Relaxed surfaces of C9Zr4Nb2Sc4F2K (R-3m)

Miller indices refer to the conventional cell with roughly a = 3.3 Å, c = 91.0 Å. A slab's termination, or an adsorbate's site, needn't be the most stable one. Unless it was free, the lattice is the bulk crystal's, which may come from another functional.

A (0001) slab (18 C, 4 F, 2 K, 4 Nb, 8 Sc and 8 Zr atoms), relaxed in r2SCAN+rVV10 with the first 34 atoms held:
44
Lattice="3.2873 0 0 0 5.6937 0 0 0 45.9113" pbc="T T F"
C 0 0 12.156
C 1.644 2.847 12.156
Sc 0 1.898 13.599
Sc 1.644 4.745 13.599
C 1.644 0.949 15.008
C 0 3.796 15.008
Zr 0 0 16.264
Zr 1.644 2.847 16.264
C 0 1.898 17.722
C 1.644 4.745 17.722
Nb 1.644 0.949 18.948
Nb 0 3.796 18.948
C 0 0 20.214
C 1.644 2.847 20.214
Zr 0 1.898 21.598
Zr 1.644 4.745 21.598
C 1.644 0.949 22.956
C 0 3.796 22.956
Zr 0 0 24.313
Zr 1.644 2.847 24.313
C 0 1.898 25.698
C 1.644 4.745 25.698
Nb 1.644 0.949 26.963
Nb 0 3.796 26.963
C 0 0 28.189
C 1.644 2.847 28.189
Zr 0 1.898 29.647
Zr 1.644 4.745 29.647
C 1.644 0.949 30.904
C 0 3.796 30.904
Sc 0 0 32.312
Sc 1.644 2.847 32.312
C 0 1.898 33.755
C 1.644 4.745 33.755
K 0 0.067 7.868
F 1.644 4.824 9.576
F 0 1.847 9.659
Sc 0 3.78 11.039
Sc 1.644 0.964 11.052
Sc 1.644 0.934 34.86
Sc 0 3.812 34.872
F 0 0.051 36.253
F 1.644 2.768 36.336
K 0 1.831 38.043

A (1 0 -1 22) slab (45 C, 10 F, 5 K, 10 Nb, 20 Sc and 20 Zr atoms), relaxed in r2SCAN+rVV10 with the first 22 atoms held:
110
Lattice="3.2873 0 0 0 36.8382 0 0 0 25.5868" pbc="T T F"
Sc 0 31.647 12.471
C 1.644 2.947 12.632
F 1.644 29.765 12.614
Sc 0 34.775 12.623
C 1.644 36.474 12.607
Zr 0 1.209 12.676
Nb 0 4.495 12.719
C 1.644 33.048 12.659
C 1.644 6.076 12.784
Zr 0 7.754 12.781
C 1.644 9.411 12.793
Zr 0 11.067 12.806
C 1.644 12.745 12.803
K 0 27.83 12.793
Nb 0 14.326 12.868
Zr 0 17.613 12.911
C 1.644 22.611 12.928
C 1.644 15.874 12.955
C 1.644 19.186 12.98
Sc 0 20.884 12.964
F 1.644 25.895 12.973
Sc 0 24.012 13.116
K 0 24.399 7.616
F 1.644 26.598 7.87
Sc 0 28.449 7.887
C 1.644 29.782 7.943
C 1.644 33.284 7.945
Sc 0 31.626 7.96
Zr 0 34.857 8.018
C 1.644 36.675 8.026
C 1.644 2.899 8.142
C 1.644 6.207 8.098
Nb 0 1.317 8.248
Zr 0 4.546 8.174
Zr 0 7.868 8.19
C 1.644 9.566 8.183
C 1.644 12.625 8.315
Zr 0 14.336 8.328
C 1.644 15.866 8.283
Sc 0 17.617 8.281
C 1.644 19.235 8.299
F 1.644 22.533 8.266
Nb 0 11.121 8.427
Sc 0 20.681 8.383
F 0 28.125 10.146
Sc 1.644 30.057 10.121
C 0 34.859 10.229
C 0 1.341 10.295
K 1.644 26.087 10.338
C 0 31.423 10.289
Sc 1.644 33.188 10.273
Nb 1.644 2.942 10.439
C 0 4.481 10.411
C 0 7.804 10.411
F 0 24.192 10.441
Zr 1.644 36.423 10.377
Zr 1.644 6.15 10.458
Zr 1.644 9.426 10.525
C 0 11.126 10.475
Nb 1.644 12.738 10.611
C 0 14.271 10.582
Zr 1.644 15.999 10.571
C 0 17.546 10.636
Sc 1.644 19.237 10.598
C 0 20.96 10.57
Sc 1.644 22.369 10.699
Sc 1.644 33.29 14.888
C 0 1.275 14.951
Zr 1.644 2.822 15.015
C 0 4.55 15.005
Nb 1.644 6.083 14.976
C 0 34.699 15.017
Sc 1.644 36.422 14.989
C 0 7.695 15.112
Zr 1.644 9.395 15.062
Zr 1.644 12.671 15.128
Nb 1.644 15.879 15.148
F 0 31.468 15.146
C 0 11.017 15.176
C 0 14.341 15.176
Zr 1.644 19.236 15.21
K 1.644 29.572 15.249
C 0 17.48 15.292
Sc 1.644 22.471 15.314
C 0 24.236 15.298
C 0 20.8 15.358
F 0 27.534 15.441
Sc 1.644 25.603 15.466
Nb 0 7.7 17.159
Sc 0 34.978 17.204
Sc 0 1.204 17.306
C 1.644 2.956 17.304
Zr 0 4.485 17.259
C 1.644 6.196 17.272
Nb 0 17.504 17.339
F 1.644 33.127 17.32
C 1.644 36.424 17.288
C 1.644 9.255 17.404
Zr 0 10.953 17.397
Zr 0 14.276 17.413
C 1.644 15.922 17.445
C 1.644 12.614 17.489
C 1.644 18.985 17.561
Zr 0 20.802 17.568
C 1.644 22.375 17.642
Sc 0 24.033 17.627
C 1.644 25.877 17.643
Sc 0 27.211 17.7
F 1.644 29.061 17.717
K 0 31.261 17.971
